Relaxed point defects in GeSi3 (Pmma)

Each is one defect in a periodic cell, named by the atoms that it adds and removes. Nearby atoms may have rearranged, and its site needn't be the most stable one. Unless it was free, the lattice is the bulk crystal's, which may come from another functional.

One Ge vacancy (Ge31Si96, charge +2), relaxed in r2SCAN+rVV10:
127
Lattice="7.76 -7.7562 0 -7.76 -7.7562 0 0 0 -21.9543" pbc="T T T"
Ge -2.905 -11.641 -21.226
Ge -2.919 -7.756 -21.223
Ge 0.971 -7.807 -21.244
Ge 4.859 -7.755 -21.227
Ge -2.92 -3.883 -21.225
Ge 0.968 -3.827 -21.246
Ge 0.964 -11.958 -21.118
Ge -6.79 -7.442 -21.128
Ge 0.971 -9.826 -19.778
Ge -2.91 -9.699 -19.782
Ge 4.849 -9.696 -19.784
Ge -2.968 -5.819 -19.779
Ge 0.971 -5.816 -19.771
Ge 4.904 -5.82 -19.779
Ge 0.97 -1.809 -19.778
Si -0.873 -13.571 -18.42
Si -4.849 -9.689 -18.39
Si -0.97 -9.7 -18.39
Si 2.912 -9.701 -18.39
Si -4.949 -5.817 -18.419
Si -0.99 -5.816 -18.389
Si 2.93 -5.817 -18.386
Si -0.971 -1.933 -18.392
Si -0.929 -11.637 -17.066
Si 2.869 -11.639 -17.066
Si -4.892 -7.751 -17.067
Si -0.97 -7.752 -17.058
Si 2.91 -7.755 -17.058
Si 6.831 -7.751 -17.068
Si -0.969 -3.88 -17.059
Si 2.91 -3.88 -17.058
Si -2.906 -11.652 -15.721
Si 0.97 -11.629 -15.677
Si -6.791 -7.761 -15.679
Si 0.97 -7.751 -15.701
Si -2.915 -7.736 -15.722
Si 4.854 -7.735 -15.721
Si -2.913 -3.897 -15.722
Si 0.971 -3.883 -15.701
Si -2.911 -9.694 -14.386
Si 4.85 -9.694 -14.387
Si -2.916 -5.816 -14.358
Si 0.968 -5.817 -14.353
Si 4.854 -5.816 -14.357
Si 0.97 -13.574 -14.343
Si 0.97 -9.685 -14.348
Si 0.969 -1.948 -14.349
Si -0.97 -13.574 -13.001
Si -4.845 -9.704 -13.012
Si -0.976 -9.686 -13.012
Si 2.916 -9.684 -13.012
Si -4.851 -5.816 -13.001
Si -0.974 -5.818 -13.005
Si 2.911 -5.815 -13.005
Si -0.976 -1.948 -13.011
Si -0.978 -11.63 -11.664
Si 2.916 -11.629 -11.663
Si -4.844 -7.76 -11.664
Si -0.975 -7.755 -11.659
Si 2.912 -7.753 -11.659
Si 6.781 -7.76 -11.663
Si -0.976 -3.88 -11.659
Si 2.912 -3.878 -11.658
Si -2.911 -11.633 -10.306
Si 0.969 -11.627 -10.313
Si -6.791 -7.763 -10.314
Si -2.911 -7.757 -10.304
Si 0.968 -7.757 -10.31
Si 4.848 -7.756 -10.304
Si -2.912 -3.877 -10.305
Si 0.968 -3.877 -10.31
Si 0.969 -13.574 -8.968
Si -2.912 -9.696 -8.958
Si 0.968 -9.694 -8.962
Si 4.848 -9.695 -8.958
Si -2.912 -5.817 -8.959
Si 0.969 -5.818 -8.964
Si 4.849 -5.816 -8.96
Si 0.969 -1.939 -8.963
Si -0.976 -13.574 -7.605
Si -4.852 -9.694 -7.608
Si -0.971 -9.697 -7.608
Si 2.908 -9.697 -7.609
Si -4.846 -5.816 -7.604
Si -0.97 -5.816 -7.609
Si 2.907 -5.817 -7.608
Si -0.971 -1.937 -7.61
Si -0.971 -11.632 -6.258
Si 2.908 -11.63 -6.258
Si -4.852 -7.759 -6.258
Si -0.972 -7.758 -6.265
Si 2.909 -7.758 -6.263
Si 6.788 -7.76 -6.259
Si -0.971 -3.875 -6.264
Si 2.909 -3.876 -6.263
Si -2.919 -11.625 -4.902
Si 0.969 -11.632 -4.909
Si -6.792 -7.759 -4.91
Si -2.903 -7.765 -4.902
Si 0.968 -7.759 -4.913
Si 4.84 -7.764 -4.901
Si -2.902 -3.87 -4.902
Si 0.968 -3.877 -4.911
Si 0.97 -13.575 -3.576
Si 0.97 -9.698 -3.564
Si -2.9 -5.817 -3.581
Si 0.967 -5.819 -3.573
Si 4.834 -5.816 -3.581
Si 0.968 -1.937 -3.564
Si -2.909 -9.695 -3.536
Si 4.848 -9.696 -3.537
Ge -0.982 -13.57 -2.194
Ge -4.839 -5.815 -2.19
Ge -0.969 -5.819 -2.174
Ge 2.904 -5.818 -2.175
Ge -4.872 -9.682 -2.146
Ge -0.946 -9.707 -2.143
Ge 2.887 -9.711 -2.142
Ge -0.95 -1.926 -2.144
Ge -0.95 -11.678 -0.687
Ge 2.882 -11.68 -0.683
Ge -0.974 -7.759 -0.713
Ge 2.913 -7.76 -0.716
Ge -4.871 -7.711 -0.689
Ge 6.812 -7.709 -0.692
Ge -0.976 -3.877 -0.716
Ge 2.91 -3.875 -0.717

One Ge vacancy (Ge31Si96, charge -2), loosely relaxed in r2SCAN+rVV10:
127
Lattice="7.76 -7.7562 0 -7.76 -7.7562 0 0 0 -21.9543" pbc="T T T"
Ge -2.884 -11.672 -21.204
Ge 0.97 -7.844 -21.226
Ge -2.939 -7.721 -21.196
Ge 4.879 -7.719 -21.198
Ge -2.939 -3.915 -21.198
Ge 0.969 -3.787 -21.223
Ge 0.964 -12.135 -21.112
Ge -6.783 -7.244 -21.105
Ge 0.968 -9.913 -19.769
Ge -2.91 -9.699 -19.787
Ge 4.85 -9.695 -19.786
Ge 0.97 -5.817 -19.754
Ge 0.971 -1.716 -19.768
Ge -3.072 -5.817 -19.676
Ge 5.009 -5.815 -19.676
Si -0.551 -13.569 -18.552
Si -5.272 -5.824 -18.552
Si -0.973 -9.74 -18.375
Si 2.911 -9.741 -18.376
Si -4.847 -9.65 -18.375
Si -1.016 -5.816 -18.416
Si 2.954 -5.818 -18.414
Si -0.972 -1.893 -18.376
Si -0.95 -11.716 -17.081
Si 2.887 -11.719 -17.086
Si -0.964 -7.759 -17.067
Si 2.903 -7.761 -17.066
Si -4.871 -7.675 -17.08
Si 6.81 -7.672 -17.085
Si -0.965 -3.874 -17.066
Si 2.902 -3.874 -17.066
Si -2.897 -11.642 -15.732
Si 0.97 -11.623 -15.704
Si -6.792 -7.766 -15.704
Si 0.969 -7.756 -15.71
Si -2.925 -7.747 -15.732
Si 4.865 -7.747 -15.733
Si -2.928 -3.886 -15.734
Si 0.968 -3.878 -15.709
Si 0.969 -13.573 -14.365
Si -2.911 -9.695 -14.386
Si 0.969 -9.692 -14.356
Si 4.849 -9.695 -14.387
Si -2.901 -5.816 -14.371
Si 0.969 -5.817 -14.362
Si 4.839 -5.817 -14.371
Si 0.969 -1.941 -14.356
Si -0.976 -13.573 -13.02
Si -4.844 -9.699 -13.018
Si -0.978 -9.691 -13.018
Si 2.917 -9.692 -13.018
Si -4.846 -5.817 -13.02
Si -0.971 -5.818 -13.012
Si 2.909 -5.816 -13.012
Si -0.979 -1.942 -13.018
Si -0.975 -11.635 -11.669
Si 2.912 -11.635 -11.669
Si -4.848 -7.755 -11.669
Si -0.974 -7.757 -11.663
Si 2.912 -7.756 -11.664
Si 6.786 -7.755 -11.669
Si -0.974 -3.878 -11.664
Si 2.912 -3.877 -11.663
Si -2.91 -11.635 -10.311
Si 0.968 -11.639 -10.319
Si -6.791 -7.752 -10.319
Si -2.913 -7.755 -10.312
Si 0.969 -7.757 -10.315
Si 4.851 -7.755 -10.312
Si -2.913 -3.879 -10.312
Si 0.969 -3.877 -10.315
Si 0.969 -13.574 -8.959
Si -2.912 -9.695 -8.963
Si 0.969 -9.7 -8.969
Si 4.849 -9.696 -8.963
Si -2.913 -5.817 -8.961
Si 0.968 -5.818 -8.964
Si 4.851 -5.817 -8.961
Si 0.969 -1.935 -8.969
Si -0.973 -13.574 -7.603
Si -4.854 -9.693 -7.613
Si -0.969 -9.699 -7.614
Si 2.906 -9.7 -7.614
Si -4.85 -5.817 -7.603
Si -0.972 -5.818 -7.611
Si 2.909 -5.818 -7.611
Si -0.969 -1.936 -7.613
Si -0.976 -11.632 -6.254
Si 2.913 -11.631 -6.253
Si -4.848 -7.759 -6.254
Si -0.967 -7.761 -6.264
Si 2.904 -7.761 -6.264
Si 6.785 -7.76 -6.253
Si -0.967 -3.875 -6.264
Si 2.905 -3.875 -6.264
Si -2.923 -11.626 -4.903
Si 0.968 -11.634 -4.903
Si -6.792 -7.758 -4.902
Si -2.9 -7.765 -4.905
Si 0.969 -7.757 -4.905
Si 4.836 -7.765 -4.904
Si -2.899 -3.87 -4.903
Si 0.969 -3.879 -4.905
Si 0.968 -13.573 -3.559
Si 0.97 -9.692 -3.553
Si -2.888 -5.818 -3.577
Si 0.968 -5.818 -3.557
Si 4.826 -5.818 -3.576
Si 0.968 -1.945 -3.553
Si -2.911 -9.695 -3.536
Si 4.848 -9.695 -3.534
Ge -1.004 -13.575 -2.189
Ge -4.819 -5.818 -2.191
Ge -0.962 -5.817 -2.151
Ge 2.899 -5.819 -2.152
Ge -4.863 -9.678 -2.137
Ge -0.958 -9.708 -2.137
Ge 2.897 -9.715 -2.133
Ge -0.959 -1.921 -2.134
Ge -0.919 -11.675 -0.682
Ge 2.856 -11.68 -0.676
Ge -0.991 -7.763 -0.686
Ge 2.93 -7.766 -0.687
Ge -4.899 -7.714 -0.677
Ge 6.846 -7.714 -0.672
Ge -0.989 -3.87 -0.687
Ge 2.924 -3.871 -0.69

One Ge vacancy (Ge31Si96, charge -1, atomic moments summing to 0.4 μB), loosely relaxed in r2SCAN+rVV10:
127
Lattice="7.76 -7.7562 0 -7.76 -7.7562 0 0 0 -21.9543" pbc="T T T"
Ge 0.969 -12.085 -21.206
Ge -2.876 -11.67 -21.206
Ge 0.971 -7.838 -21.228
Ge -2.948 -7.726 -21.2
Ge 4.886 -7.725 -21.204
Ge -6.793 -7.302 -21.207
Ge -2.948 -3.91 -21.203
Ge 0.97 -3.795 -21.229
Ge 0.97 -9.915 -19.792
Ge -2.911 -9.699 -19.783
Ge 4.851 -9.696 -19.782
Ge 0.969 -5.816 -19.758
Ge 0.969 -1.718 -19.795
Ge -3.119 -5.817 -19.693
Ge 5.053 -5.82 -19.693
Si -0.543 -13.573 -18.427
Si -4.858 -9.655 -18.384
Si -0.964 -9.735 -18.384
Si 2.904 -9.736 -18.383
Si -5.282 -5.817 -18.427
Si -1.042 -5.817 -18.415
Si 2.977 -5.817 -18.413
Si -0.962 -1.899 -18.383
Si -0.97 -7.76 -17.071
Si 2.908 -7.76 -17.071
Si -0.969 -3.875 -17.071
Si 2.907 -3.874 -17.07
Si -0.941 -11.678 -17.045
Si 2.88 -11.679 -17.046
Si -4.88 -7.712 -17.046
Si 6.818 -7.712 -17.046
Si -2.904 -11.639 -15.721
Si 0.969 -11.607 -15.668
Si -6.791 -7.785 -15.669
Si -2.918 -7.751 -15.721
Si 0.969 -7.754 -15.713
Si 4.856 -7.751 -15.72
Si -2.917 -3.882 -15.721
Si 0.969 -3.881 -15.712
Si 0.97 -13.574 -14.352
Si -2.91 -9.695 -14.37
Si 4.849 -9.695 -14.37
Si -2.903 -5.817 -14.366
Si 0.969 -5.818 -14.363
Si 4.842 -5.816 -14.365
Si 0.97 -9.677 -14.335
Si 0.97 -1.958 -14.335
Si -0.975 -13.574 -13.011
Si -4.842 -9.704 -13.003
Si -0.978 -9.686 -13.002
Si 2.917 -9.686 -13.002
Si -4.846 -5.817 -13.012
Si -0.971 -5.817 -13.008
Si 2.909 -5.817 -13.008
Si -0.978 -1.948 -13.003
Si -0.975 -11.635 -11.662
Si 2.912 -11.635 -11.662
Si -4.848 -7.756 -11.662
Si -0.977 -7.752 -11.653
Si 2.915 -7.751 -11.654
Si 6.786 -7.756 -11.661
Si -0.977 -3.882 -11.654
Si 2.915 -3.882 -11.654
Si -2.908 -11.637 -10.303
Si 0.969 -11.636 -10.315
Si -6.791 -7.754 -10.314
Si -2.915 -7.753 -10.303
Si 0.969 -7.755 -10.31
Si 4.852 -7.753 -10.303
Si -2.915 -3.881 -10.303
Si 0.969 -3.878 -10.31
Si 0.969 -13.573 -8.96
Si -2.911 -9.695 -8.96
Si 0.968 -9.698 -8.967
Si 4.849 -9.695 -8.961
Si -2.917 -5.817 -8.953
Si 0.969 -5.817 -8.96
Si 4.854 -5.817 -8.952
Si 0.969 -1.936 -8.966
Si -0.968 -13.573 -7.602
Si -4.854 -9.692 -7.614
Si -0.969 -9.698 -7.615
Si 2.906 -9.699 -7.616
Si -4.855 -5.816 -7.602
Si -0.972 -5.817 -7.61
Si 2.909 -5.817 -7.61
Si -0.969 -1.935 -7.615
Si -0.97 -11.63 -6.257
Si 2.909 -11.629 -6.257
Si -4.85 -7.76 -6.258
Si -0.965 -7.761 -6.268
Si 2.904 -7.761 -6.269
Si 6.789 -7.76 -6.258
Si -0.965 -3.873 -6.268
Si 2.902 -3.873 -6.268
Si -2.922 -11.626 -4.917
Si 0.969 -11.635 -4.904
Si -6.791 -7.755 -4.906
Si -2.9 -7.763 -4.916
Si 0.969 -7.755 -4.91
Si 4.838 -7.762 -4.917
Si -2.899 -3.87 -4.917
Si 0.968 -3.881 -4.908
Si 0.972 -13.574 -3.562
Si -2.911 -9.695 -3.555
Si 0.97 -9.689 -3.562
Si 4.85 -9.694 -3.555
Si -2.883 -5.816 -3.592
Si 0.967 -5.819 -3.56
Si 4.821 -5.816 -3.593
Si 0.968 -1.944 -3.563
Ge -1.011 -13.572 -2.213
Ge -4.86 -9.696 -2.156
Ge -0.963 -9.694 -2.153
Ge 2.902 -9.695 -2.154
Ge -4.808 -5.818 -2.208
Ge -0.967 -5.818 -2.156
Ge 2.903 -5.819 -2.16
Ge -0.962 -1.94 -2.153
Ge -0.942 -11.666 -0.719
Ge 2.879 -11.664 -0.717
Ge -0.992 -7.758 -0.687
Ge 2.929 -7.759 -0.69
Ge -4.878 -7.727 -0.717
Ge 6.817 -7.724 -0.721
Ge -0.99 -3.877 -0.689
Ge 2.927 -3.878 -0.693

One Si vacancy (Ge32Si95, charge +2), loosely relaxed in r2SCAN+rVV10:
127
Lattice="7.76 -7.7562 0 -7.76 -7.7562 0 0 0 -21.9543" pbc="T T T"
Ge -2.918 -11.63 -21.219
Ge 0.971 -11.642 -21.236
Ge -6.794 -7.75 -21.234
Ge -2.908 -7.758 -21.22
Ge 0.966 -7.759 -21.23
Ge 4.84 -7.76 -21.219
Ge -2.905 -3.872 -21.218
Ge 0.971 -3.878 -21.236
Ge 0.973 -13.574 -19.772
Ge 0.971 -9.707 -19.776
Ge -2.907 -5.816 -19.771
Ge 0.971 -5.817 -19.775
Ge 4.849 -5.818 -19.772
Ge 0.972 -1.931 -19.778
Ge -2.91 -9.693 -19.743
Ge 4.849 -9.695 -19.74
Si -0.964 -13.574 -18.38
Si -4.874 -9.689 -18.359
Si -0.945 -9.705 -18.359
Si 2.886 -9.705 -18.356
Si -4.852 -5.817 -18.377
Si -0.967 -5.819 -18.38
Si 2.909 -5.818 -18.38
Si -0.944 -1.933 -18.361
Si -0.963 -11.667 -17
Si 2.904 -11.669 -16.997
Si -0.963 -7.762 -17.034
Si 2.904 -7.761 -17.034
Si -4.854 -7.725 -17.001
Si 6.795 -7.725 -17.003
Si -0.964 -3.875 -17.036
Si 2.904 -3.875 -17.034
Si -2.919 -11.634 -15.689
Si -2.899 -7.758 -15.687
Si 0.971 -7.757 -15.697
Si 4.841 -7.76 -15.688
Si -2.899 -3.878 -15.688
Si 0.969 -3.879 -15.699
Si 0.969 -11.671 -15.623
Si -6.79 -7.733 -15.637
Si -2.918 -5.817 -14.358
Si 4.862 -5.818 -14.361
Si -2.908 -9.696 -14.347
Si 0.971 -9.707 -14.316
Si 4.851 -9.697 -14.345
Si 0.973 -5.817 -14.327
Si 0.971 -1.93 -14.317
Si -0.94 -13.571 -13.06
Si -4.87 -5.815 -13.05
Si -4.84 -9.706 -12.995
Si -0.976 -9.684 -12.993
Si 2.918 -9.684 -12.993
Si -0.974 -5.817 -12.99
Si 2.92 -5.818 -12.99
Si -0.976 -1.95 -12.994
Si -0.932 -11.64 -11.689
Si 2.875 -11.638 -11.687
Si -4.886 -7.751 -11.688
Si -0.976 -7.749 -11.651
Si 2.919 -7.749 -11.65
Si 6.829 -7.749 -11.69
Si -0.975 -3.885 -11.652
Si 2.919 -3.885 -11.653
Si -2.898 -11.658 -10.325
Si 0.97 -11.64 -10.305
Si -6.789 -7.751 -10.304
Si 0.971 -7.752 -10.307
Si -2.919 -7.733 -10.324
Si 4.863 -7.731 -10.325
Si -2.918 -3.901 -10.323
Si 0.972 -3.883 -10.309
Si 0.971 -13.573 -8.958
Si -2.909 -9.695 -8.994
Si 0.973 -9.694 -8.968
Si 4.851 -9.694 -8.994
Si -2.925 -5.817 -8.958
Si 0.97 -5.817 -8.96
Si 4.866 -5.816 -8.957
Si 0.97 -1.941 -8.969
Si -0.961 -13.574 -7.605
Si -4.847 -9.704 -7.626
Si -0.971 -9.687 -7.626
Si 2.915 -9.686 -7.624
Si -4.857 -5.818 -7.604
Si -0.974 -5.819 -7.616
Si 2.914 -5.817 -7.615
Si -0.971 -1.947 -7.626
Si -0.974 -11.629 -6.273
Si 2.914 -11.629 -6.272
Si -4.845 -7.763 -6.271
Si -0.974 -7.758 -6.271
Si 2.915 -7.755 -6.271
Si 6.786 -7.762 -6.272
Si -0.974 -3.879 -6.273
Si 2.914 -3.878 -6.271
Si -2.909 -11.634 -4.917
Si 0.97 -11.625 -4.918
Si -6.79 -7.767 -4.918
Si -2.91 -7.757 -4.917
Si 0.97 -7.754 -4.922
Si 4.852 -7.759 -4.917
Si -2.91 -3.877 -4.918
Si 0.969 -3.88 -4.922
Si 0.97 -13.574 -3.579
Si -2.911 -9.696 -3.577
Si 0.967 -9.689 -3.575
Si 4.849 -9.696 -3.575
Si -2.911 -5.816 -3.577
Si 0.969 -5.818 -3.577
Si 4.851 -5.819 -3.577
Si 0.969 -1.946 -3.575
Ge -0.979 -13.574 -2.173
Ge -4.849 -9.695 -2.18
Ge -0.974 -9.695 -2.178
Ge 2.909 -9.694 -2.18
Ge -4.841 -5.816 -2.173
Ge -0.972 -5.818 -2.176
Ge 2.91 -5.818 -2.178
Ge -0.973 -1.941 -2.179
Ge -0.973 -11.63 -0.72
Ge 2.911 -11.627 -0.722
Ge -4.854 -7.762 -0.721
Ge -0.976 -7.759 -0.72
Ge 2.907 -7.758 -0.72
Ge 6.786 -7.764 -0.72
Ge -0.975 -3.878 -0.721
Ge 2.913 -3.876 -0.724

One Si vacancy (Ge32Si95, charge -2), loosely relaxed in r2SCAN+rVV10:
127
Lattice="7.76 -7.7562 0 -7.76 -7.7562 0 0 0 -21.9543" pbc="T T T"
Ge 0.979 -11.751 -21.153
Ge -2.897 -11.635 -21.22
Ge 0.955 -7.755 -21.22
Ge 4.862 -7.757 -21.224
Ge -6.779 -7.636 -21.152
Ge 0.956 -3.876 -21.217
Ge -2.922 -7.634 -21.148
Ge -2.923 -4.001 -21.149
Ge -2.91 -9.659 -19.789
Ge 0.971 -9.73 -19.79
Ge 4.85 -9.731 -19.788
Ge 0.972 -1.9 -19.788
Ge 0.92 -5.816 -19.747
Ge 4.899 -5.819 -19.748
Ge 1.439 -13.57 -19.448
Ge -3.393 -5.818 -19.428
Si -0.841 -13.572 -18.457
Si -1.1 -5.818 -18.456
Si 2.91 -9.814 -18.397
Si -0.969 -9.693 -18.383
Si -4.848 -9.575 -18.396
Si 2.91 -5.817 -18.42
Si -0.969 -1.938 -18.382
Si 2.912 -11.881 -17.14
Si -0.956 -11.66 -17.074
Si 2.912 -7.799 -17.073
Si -0.981 -7.728 -17.07
Si 6.804 -7.727 -17.072
Si -4.845 -7.508 -17.14
Si -0.981 -3.905 -17.072
Si 2.911 -3.835 -17.072
Si -2.901 -11.625 -15.731
Si 1.004 -11.649 -15.743
Si 0.965 -7.765 -15.73
Si 4.859 -7.765 -15.73
Si -6.754 -7.74 -15.743
Si -2.94 -7.742 -15.739
Si -2.941 -3.893 -15.741
Si 0.963 -3.868 -15.73
Si 0.965 -13.573 -14.373
Si -2.915 -9.685 -14.38
Si 0.979 -9.706 -14.382
Si 4.844 -9.705 -14.381
Si -2.901 -5.817 -14.372
Si 0.977 -5.817 -14.382
Si 4.846 -5.817 -14.382
Si 0.979 -1.928 -14.382
Si -0.972 -13.573 -13.025
Si -4.848 -9.69 -13.021
Si -0.967 -9.695 -13.029
Si 2.911 -9.701 -13.021
Si -4.849 -5.816 -13.025
Si -0.964 -5.817 -13.024
Si 2.911 -5.816 -13.023
Si -0.968 -1.939 -13.03
Si -0.973 -11.635 -11.673
Si 2.911 -11.639 -11.665
Si -4.849 -7.75 -11.667
Si -0.964 -7.755 -11.673
Si 2.911 -7.758 -11.672
Si 6.787 -7.756 -11.673
Si -0.964 -3.878 -11.674
Si 2.911 -3.875 -11.671
Si -2.909 -11.631 -10.316
Si 0.967 -11.637 -10.318
Si -6.793 -7.753 -10.318
Si -2.906 -7.753 -10.318
Si 0.972 -7.758 -10.316
Si 4.851 -7.758 -10.316
Si -2.905 -3.881 -10.318
Si 0.971 -3.875 -10.316
Si 0.968 -13.573 -8.963
Si -2.909 -9.691 -8.966
Si 0.97 -9.698 -8.966
Si 4.852 -9.698 -8.966
Si -2.906 -5.817 -8.963
Si 0.971 -5.817 -8.966
Si 4.851 -5.817 -8.967
Si 0.97 -1.935 -8.966
Si -0.972 -13.573 -7.61
Si -4.85 -9.691 -7.613
Si -0.97 -9.694 -7.612
Si 2.911 -9.699 -7.613
Si -4.849 -5.816 -7.613
Si -0.967 -5.817 -7.609
Si 2.911 -5.817 -7.612
Si -0.969 -1.938 -7.612
Si -0.969 -11.633 -6.26
Si 2.911 -11.635 -6.26
Si -4.849 -7.754 -6.26
Si -0.971 -7.757 -6.259
Si 2.911 -7.758 -6.263
Si 6.791 -7.756 -6.259
Si -0.97 -3.877 -6.26
Si 2.911 -3.875 -6.264
Si -2.911 -11.633 -4.908
Si 0.97 -11.635 -4.904
Si -6.79 -7.754 -4.905
Si -2.91 -7.753 -4.903
Si 0.972 -7.758 -4.908
Si 4.849 -7.756 -4.905
Si -2.91 -3.879 -4.905
Si 0.971 -3.877 -4.907
Si 0.976 -13.573 -3.557
Si -2.91 -9.695 -3.558
Si 0.969 -9.694 -3.557
Si 4.851 -9.695 -3.556
Si -2.916 -5.815 -3.555
Si 0.969 -5.818 -3.564
Si 4.851 -5.815 -3.562
Si 0.97 -1.939 -3.558
Ge -0.971 -13.57 -2.162
Ge -4.85 -9.686 -2.154
Ge -0.97 -9.692 -2.15
Ge 2.91 -9.704 -2.153
Ge -0.967 -5.816 -2.162
Ge 2.909 -5.815 -2.161
Ge -0.969 -1.939 -2.15
Ge -4.851 -5.818 -2.143
Ge -0.937 -11.638 -0.69
Ge 2.909 -11.636 -0.667
Ge -4.849 -7.756 -0.667
Ge 2.907 -7.759 -0.697
Ge -1.008 -7.747 -0.688
Ge 6.826 -7.747 -0.692
Ge -1.005 -3.885 -0.687
Ge 2.908 -3.873 -0.694

One Si vacancy (Ge32Si95, charge +1, atomic moments summing to 0.4 μB), loosely relaxed in r2SCAN+rVV10:
127
Lattice="7.76 -7.7562 0 -7.76 -7.7562 0 0 0 -21.9543" pbc="T T T"
Ge -2.917 -11.627 -21.214
Ge 0.97 -11.642 -21.232
Ge -2.908 -7.758 -21.216
Ge 0.966 -7.757 -21.229
Ge 4.841 -7.757 -21.216
Ge -6.792 -7.749 -21.231
Ge -2.905 -3.869 -21.213
Ge 0.968 -3.879 -21.232
Ge 0.973 -13.573 -19.767
Ge 0.972 -9.708 -19.775
Ge -2.906 -5.815 -19.767
Ge 0.972 -5.817 -19.771
Ge 4.85 -5.815 -19.766
Ge 0.972 -1.93 -19.777
Ge -2.908 -9.691 -19.736
Ge 4.85 -9.69 -19.735
Si -0.966 -13.574 -18.373
Si -4.874 -9.684 -18.359
Si -0.942 -9.709 -18.357
Si 2.885 -9.709 -18.356
Si -4.85 -5.817 -18.373
Si -0.965 -5.819 -18.379
Si 2.909 -5.818 -18.378
Si -0.943 -1.928 -18.359
Si -0.959 -11.67 -16.988
Si 2.902 -11.67 -16.987
Si -0.961 -7.765 -17.035
Si 2.905 -7.765 -17.036
Si -4.856 -7.724 -16.992
Si 6.8 -7.724 -16.992
Si -0.963 -3.872 -17.038
Si 2.906 -3.871 -17.037
Si -2.923 -11.637 -15.687
Si -2.894 -7.756 -15.686
Si 0.972 -7.761 -15.699
Si 4.838 -7.758 -15.687
Si -2.893 -3.88 -15.687
Si 0.971 -3.877 -15.701
Si 0.971 -11.693 -15.607
Si -6.787 -7.711 -15.62
Si -2.892 -5.818 -14.352
Si 4.834 -5.819 -14.353
Si -2.908 -9.696 -14.346
Si 0.971 -9.712 -14.314
Si 4.852 -9.697 -14.345
Si 0.971 -5.818 -14.33
Si 0.971 -1.927 -14.316
Si -0.946 -13.57 -13.106
Si -4.873 -5.816 -13.105
Si -4.842 -9.703 -12.993
Si -0.975 -9.688 -12.993
Si 2.918 -9.688 -12.992
Si -0.963 -5.817 -12.991
Si 2.906 -5.818 -12.991
Si -0.975 -1.946 -12.993
Si -0.945 -11.651 -11.697
Si 2.886 -11.652 -11.698
Si -0.973 -7.751 -11.651
Si 2.915 -7.751 -11.651
Si -4.875 -7.738 -11.699
Si 6.816 -7.737 -11.699
Si -0.973 -3.883 -11.651
Si 2.915 -3.884 -11.652
Si -2.898 -11.652 -10.328
Si 0.971 -11.645 -10.325
Si 0.971 -7.757 -10.308
Si -6.789 -7.746 -10.325
Si -2.921 -7.739 -10.329
Si 4.863 -7.737 -10.328
Si -2.921 -3.897 -10.328
Si 0.971 -3.879 -10.309
Si 0.97 -13.573 -8.968
Si -2.911 -9.695 -8.99
Si 0.971 -9.702 -8.975
Si 4.85 -9.695 -8.991
Si -2.92 -5.818 -8.964
Si 0.97 -5.818 -8.961
Si 4.86 -5.816 -8.963
Si 0.97 -1.934 -8.976
Si -0.964 -13.574 -7.612
Si -4.85 -9.699 -7.627
Si -0.97 -9.692 -7.627
Si 2.912 -9.693 -7.626
Si -4.855 -5.818 -7.613
Si -0.974 -5.819 -7.617
Si 2.913 -5.817 -7.616
Si -0.97 -1.942 -7.627
Si -0.972 -11.631 -6.274
Si 2.912 -11.632 -6.272
Si -4.848 -7.761 -6.273
Si -0.973 -7.759 -6.272
Si 2.912 -7.758 -6.272
Si 6.788 -7.76 -6.272
Si -0.973 -3.877 -6.274
Si 2.912 -3.877 -6.272
Si -2.909 -11.636 -4.917
Si 0.97 -11.631 -4.917
Si -6.79 -7.76 -4.917
Si -2.911 -7.757 -4.917
Si 0.97 -7.755 -4.92
Si 4.851 -7.757 -4.917
Si -2.911 -3.879 -4.918
Si 0.969 -3.88 -4.92
Si 0.97 -13.574 -3.572
Si -2.911 -9.696 -3.576
Si 0.968 -9.692 -3.574
Si 4.848 -9.696 -3.576
Si -2.909 -5.818 -3.574
Si 0.97 -5.818 -3.572
Si 4.85 -5.818 -3.574
Si 0.969 -1.943 -3.574
Ge -0.977 -13.575 -2.169
Ge -4.85 -9.696 -2.177
Ge -0.973 -9.697 -2.177
Ge 2.909 -9.695 -2.177
Ge -4.842 -5.816 -2.169
Ge -0.971 -5.818 -2.172
Ge 2.911 -5.817 -2.172
Ge -0.973 -1.94 -2.178
Ge -0.975 -11.63 -0.715
Ge 2.912 -11.628 -0.716
Ge -4.851 -7.761 -0.717
Ge -0.975 -7.76 -0.717
Ge 2.908 -7.758 -0.717
Ge 6.786 -7.763 -0.716
Ge -0.976 -3.876 -0.717
Ge 2.911 -3.875 -0.717
